Relaxed structures: Pt(111) on SrF2(110) (fluorite structure)

The metal film is strained to fit the substrate, and the learned potential PET-MAD placed it. DFT then relaxed the substrate's upper half and the film's two nearest planes, with the rest of the film rigid.

The strained film alone (44 Pt atoms), relaxed in r2SCAN+rVV10:
44
Lattice="4.0753 5.7633 0 -8.1506 5.7633 0 0 0 29.1181" pbc="T T F"
Pt -2.04 1.691 16.562
Pt 0.551 2.223 16.571
Pt -3.895 3.786 16.571
Pt -1.3 4.309 16.568
Pt 1.29 4.845 16.566
Pt -5.746 5.886 16.567
Pt -3.152 6.406 16.569
Pt -0.555 6.925 16.568
Pt -5.006 8.508 16.57
Pt -2.413 9.027 16.567
Pt -4.266 11.13 16.566
Pt -0.818 2.267 18.945
Pt 1.777 2.789 18.945
Pt -5.264 3.837 18.944
Pt -2.67 4.363 18.944
Pt -0.076 4.887 18.945
Pt 2.518 5.409 18.944
Pt -7.116 5.934 18.944
Pt -4.522 6.458 18.943
Pt -1.927 6.981 18.945
Pt 0.666 7.507 18.942
Pt -3.781 9.077 18.945
Pt -2.184 2.285 21.285
Pt 0.41 2.809 21.285
Pt -4.036 4.381 21.285
Pt -1.443 4.904 21.285
Pt 1.15 5.428 21.285
Pt 3.744 5.952 21.285
Pt -5.889 6.476 21.285
Pt -3.295 7 21.285
Pt -0.702 7.524 21.285
Pt -5.148 9.096 21.285
Pt -2.554 9.62 21.285
Pt 0.78 1.237 23.551
Pt -3.666 2.809 23.551
Pt -1.072 3.333 23.551
Pt 1.521 3.857 23.551
Pt -5.518 4.904 23.551
Pt -2.925 5.428 23.551
Pt -0.331 5.952 23.551
Pt 2.262 6.476 23.551
Pt -4.777 7.524 23.551
Pt -2.184 8.048 23.551
Pt -4.036 10.144 23.551

The substrate's slab alone (30 F and 15 Sr atoms), relaxed in r2SCAN+rVV10:
45
Lattice="4.0753 5.7633 0 -8.1506 5.7633 0 0 0 29.1181" pbc="T T F"
F -6.113 4.409 5.5
F -2.037 4.409 5.5
F 2.038 4.409 5.5
F -6.112 7.124 5.502
F -2.037 7.124 5.502
F 2.039 7.124 5.502
Sr -0.001 0.003 5.627
Sr -4.076 5.767 5.627
Sr -0.001 5.767 5.627
F -0.001 1.444 7.546
Sr -2.04 2.885 7.473
Sr 2.035 2.885 7.473
F -4.076 4.322 7.543
F -0.001 4.322 7.543
F -4.076 7.207 7.546
F -0.001 7.207 7.546
Sr -2.04 8.648 7.473
F -4.076 10.085 7.543
Sr 0 0 9.581
F -2.038 1.441 9.581
F -6.113 4.322 9.581
F -2.038 4.322 9.581
F 2.038 4.322 9.581
Sr -4.075 5.763 9.581
Sr 0 5.763 9.581
F -6.113 7.204 9.581
F -2.038 7.204 9.581
F 0.001 1.443 11.617
F -4.075 4.322 11.615
F 0 4.322 11.615
F -4.074 7.207 11.617
F 0.001 7.207 11.617
F -4.075 10.085 11.615
Sr -2.038 2.882 11.688
Sr 2.038 2.882 11.688
Sr -2.038 8.646 11.688
Sr -4.077 5.761 13.537
Sr -0.002 5.761 13.537
Sr 4.073 5.761 13.537
F -6.113 4.403 13.659
F -2.037 4.403 13.659
F 2.038 4.403 13.659
F -6.112 7.117 13.654
F -2.036 7.117 13.654
F 2.039 7.117 13.654

The strained film alone (44 Pt atoms), relaxed in r2SCAN+rVV10:
44
Lattice="4.0753 5.7633 0 -8.1506 5.7633 0 0 0 29.1181" pbc="T T F"
Pt -2.212 2.128 15.795
Pt 0.382 2.652 15.796
Pt -4.064 4.224 15.796
Pt -1.471 4.748 15.796
Pt 1.123 5.272 15.796
Pt 3.716 5.796 15.796
Pt -5.916 6.32 15.796
Pt -3.323 6.844 15.796
Pt -0.73 7.368 15.796
Pt -5.175 8.94 15.796
Pt -2.582 9.464 15.796
Pt -0.998 2.772 18.149
Pt 1.595 3.295 18.149
Pt -5.444 4.343 18.149
Pt -2.851 4.867 18.149
Pt -0.257 5.391 18.149
Pt 2.336 5.915 18.149
Pt -7.296 6.439 18.149
Pt -4.703 6.963 18.149
Pt -2.11 7.487 18.149
Pt 0.484 8.011 18.149
Pt -3.962 9.583 18.149
Pt -0.525 0.76 20.486
Pt -2.377 2.856 20.486
Pt 0.216 3.38 20.486
Pt -4.23 4.952 20.486
Pt -1.637 5.476 20.486
Pt 0.957 6 20.486
Pt -6.082 7.047 20.486
Pt -3.489 7.571 20.486
Pt -0.895 8.095 20.486
Pt -5.341 9.667 20.486
Pt -2.748 10.191 20.486
Pt 0.586 1.808 22.752
Pt -3.859 3.38 22.752
Pt -1.266 3.904 22.752
Pt 1.327 4.428 22.752
Pt -5.712 5.476 22.752
Pt -3.118 6 22.752
Pt -0.525 6.524 22.752
Pt 2.068 7.047 22.752
Pt -4.971 8.095 22.752
Pt -2.377 8.619 22.752
Pt -4.23 10.715 22.752
